Relaxed surfaces of CoRu7 (P-6m2)

Miller indices refer to the conventional cell with roughly a = 5.4 Å, c = 4.2 Å. A slab's termination, or an adsorbate's site, needn't be the most stable one. Unless it was free, the lattice is the bulk crystal's, which may come from another functional.

A (11-20) slab (4 Co and 28 Ru atoms, net moment 0.4 μB), relaxed in r2SCAN with the first 16 atoms held:
32
Lattice="4.2237 0 0 0 9.2977 0 0 0 23.8522" pbc="T T F"
Ru 0 -0.001 9.894
Ru 2.112 1.551 9.894
Co 0 4.649 9.894
Ru 2.112 6.155 9.894
Ru 0 2.325 11.236
Ru 2.112 3.895 11.198
Ru 0 6.973 11.236
Ru 2.112 8.544 11.274
Co 0 0 12.578
Ru 2.112 1.506 12.578
Ru 0 4.648 12.578
Ru 2.112 6.2 12.578
Ru 0 2.325 13.92
Ru 0 6.973 13.92
Ru 2.112 8.544 13.882
Ru 2.112 3.895 13.958
Ru 2.112 1.5 7.278
Ru 0 4.63 7.31
Ru 2.112 6.225 7.271
Co 0 0.031 7.354
Ru 0 2.345 8.546
Ru 0 6.946 8.53
Ru 2.112 8.521 8.486
Ru 2.112 3.89 8.569
Co 0 4.643 15.205
Ru 0 0.016 15.282
Ru 2.112 1.532 15.261
Ru 2.112 6.159 15.295
Ru 0 2.419 16.517
Ru 2.112 3.906 16.509
Ru 0 6.921 16.538
Ru 2.112 8.522 16.546

A (11-22) slab (8 Co and 56 Ru atoms, net moment 5.3 μB), relaxed in r2SCAN with the first 24 atoms held:
64
Lattice="6.8305 0 0 0 9.2977 0 0 0 26.8913" pbc="T T F"
Ru 3.937 0.753 11.336
Ru 0.552 2.324 11.359
Ru 3.997 5.402 11.383
Ru 0.553 6.973 11.359
Co 1.607 0 12.189
Ru 5.022 3.143 12.189
Ru 1.607 4.65 12.189
Ru 5.022 7.747 12.189
Ru 6.107 0.753 13.043
Ru 2.662 2.324 13.019
Ru 6.047 5.402 12.995
Ru 2.661 6.973 13.019
Ru 3.716 0.001 13.849
Ru 0.301 3.098 13.849
Co 3.716 4.648 13.849
Ru 0.301 7.792 13.849
Ru 1.326 0.753 14.655
Ru 4.77 2.324 14.678
Ru 1.386 5.402 14.702
Ru 4.771 6.973 14.679
Co 5.825 0 15.508
Ru 2.41 3.143 15.508
Ru 5.825 4.65 15.508
Ru 2.41 7.747 15.508
Ru 5.515 3.073 7.329
Ru 5.5 7.77 7.335
Ru 2.202 0.024 7.355
Co 2.174 4.643 7.381
Ru 6.56 0.745 8.065
Ru 3.173 2.281 8.084
Ru 6.549 5.399 8.078
Ru 3.183 7.033 8.111
Ru 0.782 3.101 8.817
Ru 4.223 4.68 8.832
Co 4.242 0.017 8.871
Ru 0.781 7.729 8.856
Ru 1.873 0.747 9.725
Ru 5.275 2.308 9.684
Ru 1.808 5.418 9.676
Ru 5.281 6.964 9.706
Ru 2.905 3.102 10.532
Co 6.339 4.641 10.526
Ru 2.901 7.788 10.534
Ru 6.333 9.291 10.532
Ru 0.054 2.311 16.339
Ru 3.438 5.401 16.322
Ru 0.048 6.962 16.333
Ru 3.5 0.759 16.353
Co 1.09 4.629 17.135
Ru 1.092 9.283 17.144
Ru 4.542 3.101 17.157
Ru 4.53 7.792 17.196
Ru 5.563 0.734 18.028
Ru 2.164 7.008 18.045
Ru 2.189 2.361 18.064
Ru 5.617 5.409 18.085
Ru 3.19 4.649 18.73
Ru 6.639 7.742 18.749
Co 3.212 0.004 18.793
Ru 6.663 3.118 18.781
Ru 0.871 0.777 19.524
Ru 4.28 2.262 19.527
Ru 0.873 5.356 19.51
Ru 4.218 6.973 19.543
